Relaxed structures: Fm-3m TiC(100) on Im-3m Mo(100)

1 cell of TiC(100) on 1 of Mo(100), with [01-1] along [001]; the film is strained by +2.9% and +2.9% in the plane and −1.2% along its normal. The learned potential PET-MAD placed the film on the substrate, for up to three pairs of terminations. DFT then relaxed up to 6 Å on each side of the interface, with the rest of the substrate held and the rest of the film rigid, and the same atoms of each slab alone.

The strained slab of Fm-3m TiC(100) alone (6 C and 6 Ti atoms), relaxed in r2SCAN+rVV10:
12
Lattice="3.1488 0 0 0 3.1488 0 0 0 24" pbc="T T F"
Ti 1.569 1.575 6.744
C 3.143 3.148 6.658
Ti 3.143 0 8.805
C 1.569 1.575 8.79
C 3.143 0 10.924
Ti 1.569 1.575 10.935
Ti 3.143 0.002 13.066
C 1.57 1.573 13.073
Ti 1.569 1.576 15.19
C 3.142 3.147 15.201
Ti 3.143 0 17.249
C 1.569 1.573 17.34
